Relaxed structures from a DFT study of these cases:
- MoF6 adsorbed on a full inhibitor layer of butylphosphonic acid (bound by BuPO3H2 + OH* → PC4H10O3* + H2O; 3.4 per nm²) on amorphous SiO2 with 4.1 OH per nm²
- the reaction [C4H9O3P]H* + MoF6 → [C4H9O3P]MoF5* + HF at a full inhibitor layer of butylphosphonic acid (bound by BuPO3H2 + OH* → PC4H10O3* + H2O; 3.4 per nm²) on amorphous SiO2 with 4.1 OH per nm²
- the reaction MoF6 → MoF5* + F* at a full inhibitor layer of butylphosphonic acid (bound by BuPO3H2 + OH* → PC4H10O3* + H2O; 3.4 per nm²) on amorphous SiO2 with 4.1 OH per nm²
- the reaction O-H* + MoF6 → O-MoF5* + HF at a full inhibitor layer of butylphosphonic acid (bound by BuPO3H2 + OH* → PC4H10O3* + H2O; 3.4 per nm²) on amorphous SiO2 with 4.1 OH per nm²
- MoF6 adsorbed on a full inhibitor layer of butylphosphonic acid (bound by BuPO3H2 + OH* → PC4H10O3* + H2O; 3.4 per nm²), less one molecule per cell, on amorphous SiO2 with 4.1 OH per nm²
- the reaction [C4H9O3P]H* + MoF6 → [C4H9O3P]MoF5* + HF at a full inhibitor layer of butylphosphonic acid (bound by BuPO3H2 + OH* → PC4H10O3* + H2O; 3.4 per nm²), less one molecule per cell, on amorphous SiO2 with 4.1 OH per nm²
- the reaction O-H* + MoF6 → O-MoF5* + HF at a full inhibitor layer of butylphosphonic acid (bound by BuPO3H2 + OH* → PC4H10O3* + H2O; 3.4 per nm²), less one molecule per cell, on amorphous SiO2 with 4.1 OH per nm²
- the reaction MoF6 → MoF5* + F* at a full inhibitor layer of butylphosphonic acid (bound by BuPO3H2 + OH* → PC4H10O3* + H2O; 3.4 per nm²), less one molecule per cell, on amorphous SiO2 with 4.1 OH per nm²

They can include metastable forms and reference structures, such as a clean host or a free molecule. Learned potentials proposed many of the starting structures, and made any amorphous part.

A slab (C20F6H57MoO70P5Si29), relaxed in r2SCAN+rVV10 with the first 34 atoms held:
188
Lattice="12.0481 0 0 -0.1842 12.0409 0 0 0 30" pbc="T T F"
H 6.495 8.504 6
H 1.397 2.37 6.221
H 5.891 4.253 6.189
H 11.44 11.547 6.236
O 0.269 11.591 6.618
O 0.771 2.226 6.933
O 8.161 3.645 7.092
H 10.633 4.226 7.212
Si 6.606 3.958 7.436
Si 6.571 8.685 7.449
Si 0.771 0.764 7.654
O 7.192 10.182 7.744
H 2.94 4.14 7.884
Si 9.444 3.98 8.027
O 5.941 2.668 8.148
O 7.549 7.546 8.092
O 5.076 8.57 8.086
O 2.237 0.405 8.21
O 6.488 5.182 8.481
O 9.145 0.083 8.704
O 11.695 0.874 8.784
O 9.067 5.368 8.81
O 3.884 10.753 8.875
O 9.703 2.679 8.951
Si 7.654 6.183 8.968
Si 7.948 10.878 9.001
Si 3.326 0.06 9.346
Si 10.2 1.178 9.301
Si 4.285 9.267 9.312
O 8.806 9.659 9.647
O 2.968 8.441 9.835
O 6.863 11.426 10.101
O 5.329 9.28 10.562
O 2.308 11.819 10.685
Si 2.977 4.292 9.329
O 2.925 5.882 9.508
O 4.47 1.169 9.663
Si 5.348 2.53 9.664
O 4.356 3.756 9.98
O 1.768 3.549 10.115
O 7.318 6.471 10.515
Si 2.825 7.037 10.6
O 6.511 2.672 10.802
O 10.327 1.09 10.9
Si 9.211 9.493 11.213
O 1.393 6.865 11.355
O 10.694 10.039 11.46
Si 1.287 3.306 11.647
O 11.72 3.264 11.573
O 4.133 7.03 11.576
O 9.028 7.981 11.744
Si 7.112 11.49 11.712
O 9.034 3.172 11.785
Si 10.442 2.345 11.932
Si 4.991 8.38 11.92
O 7.901 0.889 12.039
Si 7.584 2.466 11.998
Si 7.695 7.077 11.954
Si 2.036 0.31 12.135
O 8.204 10.386 12.098
O 1.99 1.943 12.208
O 0.35 11.844 12.34
O 6.432 7.945 12.52
O 1.71 4.597 12.567
Si 1.174 6.117 12.787
Si 11.475 10.608 12.752
O 5.903 11.28 12.78
O 4.027 9.221 12.909
O 8.054 5.903 12.99
O 0.339 9.345 13.195
O 2.815 11.605 13.204
O 10.733 1.746 13.385
O 11.716 6.077 13.436
O 7.073 2.807 13.511
O 1.923 7.162 13.805
Si 3.385 10.288 13.947
O 10.474 11.192 13.9
H 4.349 4.947 14.177
O 5.166 5.471 14.216
Si 1.144 8.512 14.319
Si 5.942 11.333 14.419
Si 10.279 0.635 14.457
Si 8.526 5.615 14.497
O 9.279 4.201 14.605
O 8.729 0.954 14.717
F 3.71 2.404 14.66
Si 7.413 1.878 14.81
Si 11.257 6.573 14.922
O 2.263 9.537 14.868
O 6.214 0.802 14.959
F 0.737 3.175 14.983
O 9.636 6.775 14.952
O 7.171 10.41 14.96
O 4.554 10.727 14.964
F 1.815 1.048 15.147
F 2.711 4.433 15.081
O -0.023 7.961 15.321
H 9.531 4.022 15.55
O 7.254 5.784 15.505
H 5.328 7.903 15.54
P 5.689 5.584 15.711
O 11.124 1.003 15.792
Mo 2.32 2.736 15.829
H 8.728 8.153 15.846
O 11.713 5.512 16.08
O 7.481 2.77 16.172
H 3.099 6.507 16.192
C 5.158 7.175 16.339
P 7.921 10.13 16.346
O 8.03 8.55 16.4
O 9.217 10.821 16.445
O 5.307 4.445 16.563
H 1.11 11.28 16.644
H 3.291 8.176 16.693
C 3.698 7.168 16.822
F 3.402 1.677 16.942
H 11.527 10.699 17.027
H 5.846 7.444 17.145
P 11.818 0.951 17.17
O 0.831 2.073 17.225
O 9.827 4.257 17.171
F 2.449 3.832 17.304
H 5.205 2.135 17.429
H 5.817 9.877 17.395
C 0.286 11.364 17.358
H 6.407 11.532 17.444
P 11.009 5.108 17.453
H 10.168 7.318 17.615
C 6.702 10.49 17.598
P 7.362 2.38 17.7
O 5.954 1.69 17.861
H 7.362 4.734 18.025
O 8.376 1.372 18.116
H 0.328 3.534 18.059
H 9.774 1.315 18.152
O 10.822 1.23 18.296
O 0.056 4.441 18.34
C 10.72 6.66 18.293
C 3.548 6.765 18.288
H 11.71 7.11 18.433
H 4.09 5.831 18.464
H 2.495 6.542 18.486
H 2.812 11.537 18.556
C 7.379 3.874 18.693
H 0.935 9.925 18.794
C 0.739 11.003 18.777
C 7.185 10.314 19.037
H 5.089 8.076 19.106
H 3.481 8.79 19.054
H 2.006 0.782 19.195
H 5.277 3.929 19.163
H 8.346 3.873 19.199
C 4.025 7.858 19.236
H 7.353 9.25 19.247
H 8.145 10.824 19.159
C 1.987 11.742 19.248
H 8.942 6.26 19.432
H -0.086 11.176 19.476
C 9.98 6.549 19.623
C 6.23 3.934 19.699
H 9.653 8.671 19.732
H 5.195 10.434 19.846
H 6.058 11.956 19.815
H 6.299 6.068 19.929
C 6.175 10.889 20.025
H 10.42 5.757 20.237
H 6.238 3.042 20.334
H 3.88 7.584 20.283
C 10.012 7.869 20.387
C 6.314 5.179 20.572
H 11.051 8.116 20.63
H 2.571 10.28 20.746
C 2.38 11.354 20.666
H 3.284 11.876 20.984
H 4.208 5.243 21.076
H 7.277 5.194 21.095
H 8.129 7.617 21.425
H 1.584 11.6 21.373
C 6.582 10.677 21.474
C 5.177 5.251 21.581
C 9.177 7.822 21.657
H 6.653 9.613 21.712
H 7.557 11.128 21.677
H 5.233 6.156 22.188
H 9.218 8.768 22.199
H 5.859 11.123 22.16
H 5.202 4.393 22.257
H 9.526 7.034 22.328

A slab (C20F6H57MoO70P5Si29), relaxed in r2SCAN+rVV10 with the first 34 atoms held:
188
Lattice="12.0481 0 0 -0.1842 12.0409 0 0 0 30" pbc="T T F"
H 6.495 8.504 6
H 1.397 2.37 6.221
H 5.891 4.253 6.189
H 11.44 11.547 6.236
O 0.269 11.591 6.618
O 0.771 2.226 6.933
O 8.161 3.645 7.092
H 10.633 4.226 7.212
Si 6.606 3.958 7.436
Si 6.571 8.685 7.449
Si 0.771 0.764 7.654
O 7.192 10.182 7.744
H 2.94 4.14 7.884
Si 9.444 3.98 8.027
O 5.941 2.668 8.148
O 7.549 7.546 8.092
O 5.076 8.57 8.086
O 2.237 0.405 8.21
O 6.488 5.182 8.481
O 9.145 0.083 8.704
O 11.695 0.874 8.784
O 9.067 5.368 8.81
O 3.884 10.753 8.875
O 9.703 2.679 8.951
Si 7.654 6.183 8.968
Si 7.948 10.878 9.001
Si 3.326 0.06 9.346
Si 10.2 1.178 9.301
Si 4.285 9.267 9.312
O 8.806 9.659 9.647
O 2.968 8.441 9.835
O 6.863 11.426 10.101
O 5.329 9.28 10.562
O 2.308 11.819 10.685
Si 2.995 4.303 9.333
O 3.01 5.898 9.473
O 4.474 1.161 9.662
Si 5.352 2.521 9.66
O 4.362 3.741 9.987
O 1.778 3.623 10.161
O 7.31 6.465 10.517
Si 2.853 7.028 10.584
O 6.52 2.656 10.793
O 10.316 1.079 10.902
Si 9.199 9.478 11.212
O 1.412 6.817 11.296
O 10.689 10.009 11.44
O 11.711 3.244 11.559
O 4.133 7.041 11.593
Si 1.274 3.324 11.677
O 9.013 7.97 11.743
Si 7.103 11.476 11.712
O 9.038 3.151 11.796
Si 10.447 2.321 11.948
Si 4.982 8.398 11.924
Si 7.593 2.443 11.984
Si 7.681 7.07 11.961
Si 2 0.315 12.122
O 7.903 0.87 12.054
O 8.187 10.367 12.096
O 1.978 1.946 12.207
O 0.308 11.855 12.289
O 6.416 7.941 12.53
O 1.627 4.593 12.655
Si 1.124 6.139 12.743
Si 11.457 10.604 12.725
O 5.873 11.287 12.756
O 3.999 9.258 12.883
O 8.04 5.901 13.003
O 0.353 9.376 13.187
O 11.623 6.233 13.263
O 2.725 11.624 13.251
O 10.756 1.738 13.406
O 7.039 2.794 13.491
H 5.735 4.164 13.82
O 1.883 7.159 13.777
Si 3.342 10.294 13.947
O 10.433 11.172 13.852
O 5.3 5.001 14.07
Si 1.116 8.508 14.314
Si 5.908 11.334 14.397
Si 10.296 0.607 14.471
Si 8.532 5.596 14.509
O 9.27 4.181 14.567
O 8.742 0.953 14.712
H 4.373 7.264 14.704
Si 7.426 1.863 14.806
Si 11.247 6.568 14.824
O 6.211 0.802 14.937
O 2.257 9.505 14.875
O 7.111 10.38 14.922
O 4.511 10.76 14.947
O 9.634 6.738 14.994
O -0.061 7.953 15.295
H 9.694 3.924 15.449
P 5.662 5.489 15.533
O 7.238 5.764 15.5
O 11.882 5.377 15.708
C 4.839 7.077 15.674
O 11.19 0.856 15.787
H 5.605 7.841 15.828
H 8.667 8.121 15.961
O 7.473 2.814 16.108
P 7.822 10.101 16.332
O 7.895 8.52 16.4
O 9.126 10.771 16.428
H 11.388 10.324 16.537
O 5.289 4.553 16.61
H 3.177 8.012 16.636
H 3.107 6.253 16.676
O 10.402 3.685 16.831
C 3.78 7.111 16.785
H 1.009 10.83 16.888
P 11.619 4.526 17.037
P 11.715 0.53 17.238
O 0.885 3.795 17.304
H 5.689 9.911 17.329
C -0.023 10.846 17.253
H 0.851 2.697 17.387
H 5.33 3.085 17.434
H 6.329 11.555 17.393
O 0.861 1.388 17.512
C 6.585 10.502 17.551
P 7.33 2.504 17.67
H 7.725 4.83 17.759
O 5.782 2.317 17.874
H 9.616 0.938 18.043
O 8.065 1.281 18.067
H 10.487 6.301 18.143
H 0.192 6.507 18.158
C 4.34 7.133 18.203
O 10.584 0.766 18.265
C 11.436 5.777 18.311
H 5.002 8 18.321
H 4.952 6.243 18.369
C 7.84 4.018 18.48
H 0.168 9.122 18.505
C -0.123 10.173 18.625
H 8.908 3.907 18.674
H 10.877 10.172 18.941
F 3.378 1.002 19.026
C 7.036 10.315 18.998
H 2.586 8.066 19.079
F 3.496 3.575 19.226
H 2.594 6.298 19.172
C 3.224 7.19 19.238
H 7.234 9.256 19.196
H 7.972 10.858 19.153
H 1.779 10.864 19.356
H 5.992 4.396 19.524
H 7.453 6.438 19.629
C 11.507 5.216 19.73
C 0.74 10.819 19.703
H 5.789 11.894 19.72
C 7.06 4.33 19.755
H 0.395 4.663 19.848
H 5.035 10.309 19.795
H 0.423 11.857 19.845
H 10.703 4.488 19.889
C 5.979 10.843 19.962
F 1.392 2.342 20.15
H 3.615 7.247 20.256
Mo 3.196 2.193 20.388
C 7.519 5.642 20.381
H 7.171 3.516 20.479
H 10.517 6.904 20.631
H 0.216 7.006 20.626
H 8.577 5.563 20.652
F 4.98 2.058 20.787
C 11.429 6.315 20.782
H 1.069 9.066 20.939
C 0.667 10.078 21.03
H 5.642 6.142 21.34
H 11.681 9.994 21.374
C 6.398 10.715 21.419
F 2.877 0.808 21.553
C 6.695 6.017 21.605
H 7.324 11.265 21.605
H 6.572 9.669 21.688
F 3.063 3.412 21.761
H 1.238 10.593 21.804
H 7.042 6.95 22.052
H 5.634 11.11 22.09
C 11.469 5.765 22.2
H 10.624 5.098 22.385
H 0.336 5.193 22.37
H 6.752 5.239 22.369
H 11.431 6.566 22.94

A slab (C20F6H57MoO70P5Si29), relaxed in r2SCAN+rVV10 with the first 34 atoms held:
188
Lattice="12.0481 0 0 -0.1842 12.0409 0 0 0 30" pbc="T T F"
H 6.495 8.504 6
H 1.397 2.37 6.221
H 5.891 4.253 6.189
H 11.44 11.547 6.236
O 0.269 11.591 6.618
O 0.771 2.226 6.933
O 8.161 3.645 7.092
H 10.633 4.226 7.212
Si 6.606 3.958 7.436
Si 6.571 8.685 7.449
Si 0.771 0.764 7.654
O 7.192 10.182 7.744
H 2.94 4.14 7.884
Si 9.444 3.98 8.027
O 5.941 2.668 8.148
O 7.549 7.546 8.092
O 5.076 8.57 8.086
O 2.237 0.405 8.21
O 6.488 5.182 8.481
O 9.145 0.083 8.704
O 11.695 0.874 8.784
O 9.067 5.368 8.81
O 3.884 10.753 8.875
O 9.703 2.679 8.951
Si 7.654 6.183 8.968
Si 7.948 10.878 9.001
Si 3.326 0.06 9.346
Si 10.2 1.178 9.301
Si 4.285 9.267 9.312
O 8.806 9.659 9.647
O 2.968 8.441 9.835
O 6.863 11.426 10.101
O 5.329 9.28 10.562
O 2.308 11.819 10.685
Si 2.979 4.292 9.33
O 2.924 5.883 9.506
O 4.469 1.17 9.662
Si 5.348 2.53 9.663
O 4.359 3.758 9.979
O 1.773 3.549 10.12
O 7.32 6.472 10.515
Si 2.826 7.036 10.601
O 6.513 2.666 10.799
O 10.332 1.095 10.9
Si 9.213 9.495 11.213
O 1.399 6.854 11.366
O 10.696 10.04 11.466
O 11.725 3.271 11.576
O 4.137 7.028 11.573
Si 1.294 3.304 11.653
O 9.032 7.983 11.742
Si 7.113 11.492 11.711
O 9.033 3.175 11.778
Si 10.444 2.352 11.929
Si 4.993 8.379 11.918
O 7.905 0.889 12.045
Si 7.585 2.467 11.997
Si 7.697 7.082 11.952
Si 2.041 0.304 12.139
O 8.203 10.386 12.096
O 1.989 1.936 12.211
O 0.361 11.827 12.357
O 6.435 7.95 12.519
O 1.733 4.588 12.579
Si 1.194 6.108 12.803
Si 11.468 10.604 12.767
O 5.896 11.285 12.769
O 4.025 9.217 12.907
O 8.056 5.912 12.992
O 0.306 9.331 13.235
O 2.827 11.604 13.206
O 10.734 1.753 13.38
O 7.064 2.812 13.505
O 11.748 6.046 13.475
O 1.94 7.168 13.808
Si 3.39 10.283 13.949
O 10.458 11.206 13.896
H 4.343 5.031 14.241
O 5.164 5.55 14.263
Si 1.147 8.504 14.338
Si 5.945 11.339 14.408
Si 10.278 0.651 14.461
Si 8.546 5.608 14.489
O 9.285 4.189 14.568
O 8.733 0.99 14.734
F 3.739 2.521 14.672
Si 7.401 1.89 14.81
O 2.265 9.541 14.871
O 7.196 10.436 14.93
O 6.208 0.805 14.953
F 0.769 3.195 14.995
Si 11.28 6.544 14.959
O 9.662 6.757 14.957
O 4.568 10.715 14.962
F 1.897 1.097 15.158
F 2.697 4.519 15.156
O 0.009 7.927 15.359
H 9.559 3.962 15.501
O 7.292 5.773 15.518
H 5.503 7.976 15.551
P 5.722 5.647 15.746
O 11.161 1.029 15.77
H 8.837 8.19 15.794
Mo 2.35 2.789 15.857
O 11.69 5.489 16.136
O 7.43 2.78 16.172
H 3.168 6.869 16.19
O 8.116 8.577 16.324
P 7.97 10.152 16.3
C 5.293 7.272 16.363
O 9.249 10.873 16.404
O 5.31 4.53 16.612
H 1.11 11.266 16.59
H 3.564 8.448 16.839
C 3.852 7.392 16.868
F 3.468 1.743 16.95
H 11.522 10.715 16.992
O 9.911 3.979 17.073
P 11.846 0.956 17.151
O 0.872 2.068 17.229
H 6.003 7.505 17.163
H 5.851 9.895 17.306
C 0.298 11.362 17.315
F 2.449 3.855 17.359
H 5.219 2.121 17.51
P 10.963 4.956 17.451
H 6.513 11.511 17.544
C 6.759 10.446 17.575
P 7.387 2.401 17.708
H 7.515 4.753 17.949
H 9.413 6.664 17.942
O 5.987 1.718 17.951
H 9.805 1.332 18.133
O 8.414 1.395 18.092
H 0.365 3.491 18.088
H 1.567 6.419 18.079
H 11.07 7.247 18.058
O 10.853 1.218 18.281
H 3.98 5.817 18.32
C 10.407 6.419 18.332
C 3.665 6.863 18.283
O 0.026 4.375 18.373
H 2.854 11.379 18.415
C 7.461 3.925 18.656
C 2.221 6.988 18.741
H 1.898 8.033 18.727
C 0.761 10.989 18.726
H 0.867 9.9 18.759
H 4.325 7.42 18.961
H 7.5 8.996 18.985
C 7.238 10.06 18.971
H 2.173 0.676 19.128
H 5.359 4.096 19.098
C 2.078 11.627 19.149
H 8.416 3.883 19.182
H 8.151 10.617 19.207
H -0.025 11.24 19.446
C 6.308 4.128 19.638
H 6.442 6.268 19.609
H 5.25 9.813 19.747
H 2.079 6.604 19.754
C 10.376 6.266 19.855
C 6.173 10.337 20.024
H 5.933 11.405 20.012
H 9.808 5.373 20.135
H 11.395 6.104 20.216
H 8.735 7.608 20.188
H 10.303 8.386 20.205
H 6.288 3.313 20.37
C 6.432 5.465 20.358
C 9.768 7.487 20.532
C 2.504 11.17 20.537
H 2.642 10.085 20.568
H 3.443 11.635 20.84
H 7.398 5.517 20.874
H 4.331 5.643 20.853
H 1.745 11.428 21.28
C 5.302 5.7 21.351
H 6.833 8.836 21.443
C 6.61 9.907 21.417
H 7.514 10.439 21.724
H 5.378 6.68 21.824
C 9.797 7.387 22.049
H 5.314 4.945 22.14
H 5.836 10.104 22.16
H 9.247 6.508 22.394
H 10.822 7.3 22.417
H 9.347 8.265 22.515

A slab (C20H57O70P5Si29), relaxed in r2SCAN+rVV10 with the first 34 atoms held:
181
Lattice="12.0481 0 0 -0.1842 12.0409 0 0 0 30" pbc="T T F"
H 6.495 8.504 6
H 1.397 2.37 6.221
H 5.891 4.253 6.189
H 11.44 11.547 6.236
O 0.269 11.591 6.618
O 0.771 2.226 6.933
O 8.161 3.645 7.092
H 10.633 4.226 7.212
Si 6.606 3.958 7.436
Si 6.571 8.685 7.449
Si 0.771 0.764 7.654
O 7.192 10.182 7.744
H 2.94 4.14 7.884
Si 9.444 3.98 8.027
O 5.941 2.668 8.148
O 7.549 7.546 8.092
O 5.076 8.57 8.086
O 2.237 0.405 8.21
O 6.488 5.182 8.481
O 9.145 0.083 8.704
O 11.695 0.874 8.784
O 9.067 5.368 8.81
O 3.884 10.753 8.875
O 9.703 2.679 8.951
Si 7.654 6.183 8.968
Si 7.948 10.878 9.001
Si 3.326 0.06 9.346
Si 10.2 1.178 9.301
Si 4.285 9.267 9.312
O 8.806 9.659 9.647
O 2.968 8.441 9.835
O 6.863 11.426 10.101
O 5.329 9.28 10.562
O 2.308 11.819 10.685
Si 2.995 4.298 9.331
O 3.003 5.893 9.467
O 4.473 1.163 9.662
Si 5.354 2.521 9.661
O 4.361 3.742 9.991
O 1.779 3.609 10.156
O 7.305 6.472 10.513
Si 2.855 7.025 10.577
O 6.524 2.66 10.788
O 10.324 1.085 10.901
Si 9.196 9.482 11.215
O 1.416 6.807 11.295
O 10.683 10.015 11.456
O 11.721 3.248 11.576
O 4.139 7.034 11.578
Si 1.284 3.313 11.675
O 9.014 7.97 11.745
Si 7.102 11.485 11.714
O 9.04 3.157 11.792
Si 4.985 8.391 11.923
O 7.904 0.878 12.046
Si 10.447 2.326 11.951
Si 7.591 2.454 11.991
Si 7.679 7.072 11.956
Si 2.006 0.307 12.125
O 8.181 10.369 12.098
O 1.989 1.939 12.213
O 0.315 11.849 12.296
O 6.422 7.951 12.527
O 1.679 4.581 12.647
Si 1.153 6.122 12.743
Si 11.453 10.61 12.742
O 5.874 11.298 12.765
O 4.007 9.245 12.893
O 8.022 5.889 12.986
O 0.338 9.371 13.207
O 11.66 6.166 13.283
O 2.731 11.613 13.252
O 10.747 1.738 13.406
O 7.034 2.809 13.484
O 1.899 7.156 13.769
H 4.898 4.655 13.9
O 10.442 11.194 13.87
Si 3.347 10.283 13.951
O 5.12 5.558 14.159
Si 1.12 8.494 14.316
Si 5.903 11.355 14.407
Si 10.277 0.625 14.489
Si 8.525 5.579 14.484
O 9.26 4.164 14.565
O 8.724 0.983 14.711
Si 7.405 1.895 14.8
Si 11.256 6.528 14.827
O 6.195 0.823 14.94
O 9.641 6.725 14.937
O 2.259 9.496 14.877
O 7.103 10.403 14.943
O 4.512 10.758 14.954
O -0.046 7.911 15.297
H 5.233 7.942 15.35
H 9.627 3.93 15.478
O 7.255 5.758 15.499
P 5.675 5.65 15.646
O 11.174 0.946 15.794
O 11.813 5.343 15.775
H 8.825 8.166 15.764
O 7.444 2.827 16.121
C 5.178 7.267 16.211
O 8.088 8.543 16.279
P 7.928 10.116 16.278
O 9.196 10.858 16.317
H 3.119 6.584 16.384
O 5.232 4.533 16.5
H 0.867 10.973 16.479
H 3.368 8.272 16.79
O 10.21 3.788 16.928
C 3.803 7.274 16.892
H 5.953 7.596 16.907
H 11.29 10.429 16.926
P 11.727 0.678 17.243
P 11.381 4.681 17.176
C 0.09 11.036 17.249
H 5.211 2.93 17.377
O 0.803 1.625 17.527
H 5.925 9.773 17.51
H 0.672 2.92 17.638
H 6.53 11.435 17.634
P 7.254 2.49 17.665
O 0.587 4.021 17.739
C 6.825 10.382 17.652
O 5.71 2.205 17.813
H 7.615 4.82 17.793
H 10.041 6.502 17.872
H 11.759 6.875 17.983
H 9.619 0.997 18.054
O 8.037 1.305 18.088
H 2.726 10.582 18.09
C 11.009 6.109 18.206
O 10.58 0.804 18.275
C 3.895 6.913 18.371
C 7.638 4.015 18.53
H 4.457 5.981 18.477
H 1.989 5.919 18.57
H 0.588 9.467 18.621
C 0.641 10.561 18.6
H 2.331 0.044 18.775
H 8.673 3.918 18.858
H 1.926 7.663 18.875
H 4.473 7.691 18.886
C 2.077 10.999 18.87
C 2.526 6.759 19.014
H 7.884 9.026 18.961
C 7.527 10.062 18.973
H 8.411 10.702 19.063
H 5.664 4.304 19.355
H -0.013 10.908 19.408
H 6.939 6.458 19.484
C 6.702 4.334 19.695
C 10.987 5.837 19.709
H 10.266 5.046 19.941
H -0.083 5.458 20.018
H 2.602 6.577 20.088
H 5.741 9.626 20.089
H 9.667 7.471 20.169
C 6.624 10.269 20.18
C 2.566 10.563 20.244
H 6.258 11.301 20.177
C 6.993 5.71 20.286
H 11.367 7.879 20.254
H 2.559 9.475 20.347
H 3.584 10.909 20.429
H 6.793 3.569 20.474
C 10.642 7.094 20.499
H 8.022 5.738 20.659
H 4.996 6.087 21.034
H 1.928 10.973 21.032
C 6.025 6.078 21.401
H 7.735 8.951 21.495
C 7.35 9.975 21.484
H 8.203 10.646 21.612
H 6.241 7.065 21.813
C 10.626 6.859 22.002
H 6.077 5.356 22.219
H 9.896 6.092 22.272
H 6.695 10.095 22.348
H 11.603 6.52 22.355
H 10.372 7.769 22.546

A slab (C20H57O70P5Si29), relaxed in r2SCAN+rVV10 with the first 34 atoms held:
181
Lattice="12.0481 0 0 -0.1842 12.0409 0 0 0 30" pbc="T T F"
H 6.495 8.504 6
H 1.397 2.37 6.221
H 5.891 4.253 6.189
H 11.44 11.547 6.236
O 0.269 11.591 6.618
O 0.771 2.226 6.933
O 8.161 3.645 7.092
H 10.633 4.226 7.212
Si 6.606 3.958 7.436
Si 6.571 8.685 7.449
Si 0.771 0.764 7.654
O 7.192 10.182 7.744
H 2.94 4.14 7.884
Si 9.444 3.98 8.027
O 5.941 2.668 8.148
O 7.549 7.546 8.092
O 5.076 8.57 8.086
O 2.237 0.405 8.21
O 6.488 5.182 8.481
O 9.145 0.083 8.704
O 11.695 0.874 8.784
O 9.067 5.368 8.81
O 3.884 10.753 8.875
O 9.703 2.679 8.951
Si 7.654 6.183 8.968
Si 7.948 10.878 9.001
Si 3.326 0.06 9.346
Si 10.2 1.178 9.301
Si 4.285 9.267 9.312
O 8.806 9.659 9.647
O 2.968 8.441 9.835
O 6.863 11.426 10.101
O 5.329 9.28 10.562
O 2.308 11.819 10.685
Si 2.993 4.303 9.33
O 3.008 5.898 9.467
O 4.474 1.163 9.663
Si 5.351 2.524 9.66
O 4.359 3.743 9.987
O 1.776 3.618 10.154
O 7.308 6.466 10.516
Si 2.85 7.026 10.579
O 6.516 2.671 10.795
O 10.313 1.084 10.901
Si 9.19 9.483 11.218
O 1.407 6.809 11.287
O 10.674 10.021 11.462
O 11.713 3.247 11.556
O 4.13 7.039 11.588
Si 1.277 3.32 11.671
O 9.007 7.972 11.749
Si 7.095 11.484 11.713
O 9.035 3.16 11.797
Si 10.444 2.329 11.944
Si 4.981 8.394 11.922
O 7.893 0.881 12.04
Si 7.588 2.454 11.987
Si 7.677 7.066 11.961
Si 1.999 0.314 12.12
O 8.176 10.371 12.101
O 1.984 1.946 12.206
O 0.304 11.864 12.276
O 6.413 7.937 12.53
O 1.646 4.586 12.647
Si 1.131 6.128 12.735
Si 11.459 10.618 12.736
O 5.866 11.299 12.761
O 4.004 9.253 12.889
O 8.029 5.885 12.994
O 0.359 9.385 13.182
O 11.633 6.191 13.266
O 2.715 11.616 13.252
O 10.75 1.75 13.402
O 7.033 2.807 13.494
H 5.592 4.228 13.763
O 1.883 7.158 13.762
Si 3.339 10.288 13.949
O 10.471 11.2 13.886
O 5.243 5.09 14.046
Si 1.114 8.503 14.303
Si 5.896 11.347 14.405
Si 10.283 0.634 14.48
Si 8.511 5.583 14.503
O 9.255 4.168 14.595
O 8.715 0.938 14.67
Si 7.416 1.869 14.804
Si 11.24 6.549 14.815
O 6.191 0.818 14.937
H 4.642 7.464 14.87
O 2.258 9.492 14.875
O 7.092 10.391 14.933
O 9.624 6.73 14.958
O 4.499 10.767 14.952
O -0.068 7.939 15.274
H 9.611 3.978 15.518
P 5.644 5.444 15.541
O 7.216 5.744 15.492
O 11.838 5.365 15.747
O 11.111 0.993 15.816
C 4.84 7.013 15.847
H 8.705 8.102 15.839
O 7.504 2.777 16.138
H 2.895 6.124 16.207
H 5.568 7.656 16.347
O 7.949 8.495 16.311
P 7.873 10.077 16.292
O 9.18 10.748 16.34
H 1.009 11.115 16.442
O 5.297 4.403 16.525
H 3.013 7.843 16.563
H 11.404 10.477 16.573
C 3.537 6.886 16.658
O 10.172 3.99 17.025
C 0.131 11.044 17.094
P 11.724 0.667 17.235
P 11.419 4.792 17.192
H 5.242 2.809 17.344
O 0.768 1.64 17.537
H 5.83 9.824 17.464
H 0.645 2.987 17.642
H 10.519 6.937 17.643
C 6.737 10.416 17.621
H 6.466 11.473 17.553
P 7.278 2.392 17.67
O 0.6 4.064 17.737
O 5.738 2.073 17.77
H 7.556 4.735 17.964
H 9.626 0.887 18.076
O 8.072 1.205 18.068
C 3.718 6.586 18.146
H 0.159 6.804 18.116
C 11.238 6.292 18.162
H 0.675 9.292 18.183
O 10.591 0.696 18.29
H 4.172 5.602 18.27
C 0.497 10.351 18.408
H 2.582 10.875 18.426
C 7.615 3.868 18.625
H 2.721 6.52 18.593
H 5.577 7.651 18.555
H 4.124 8.643 18.708
H 8.654 3.777 18.946
C 4.533 7.643 18.879
C 7.37 10.134 18.985
H 8.327 10.661 19.047
H 7.588 9.063 19.074
H 11.682 10.377 19.081
C 1.724 10.922 19.109
H 1.569 11.983 19.321
H 5.644 4.155 19.451
H 9.808 5.646 19.634
C 10.799 6.108 19.612
C 6.666 4.02 19.816
H 10.125 8.143 19.782
H 4.535 7.47 19.957
H 5.495 10.099 20.04
H 11.481 5.422 20.124
H 7.106 6.108 20.084
C 6.476 10.575 20.137
H 6.311 11.654 20.057
H 2.207 9.109 20.203
C 10.757 7.446 20.346
H 11.761 7.883 20.346
H 6.661 3.103 20.415
C 2.04 10.172 20.396
C 7.05 5.2 20.699
H 2.935 10.566 20.881
H 8.056 5.037 21.098
H 1.213 10.252 21.106
H 5.059 5.574 21.468
C 7.087 10.232 21.488
H 7.237 9.153 21.585
H 8.06 10.713 21.609
C 6.071 5.412 21.845
H 9.212 6.974 21.793
C 10.245 7.329 21.775
H 10.272 8.293 22.285
H 6.449 10.555 22.312
H 10.848 6.626 22.353
H 6.041 4.537 22.499
H 6.345 6.275 22.454
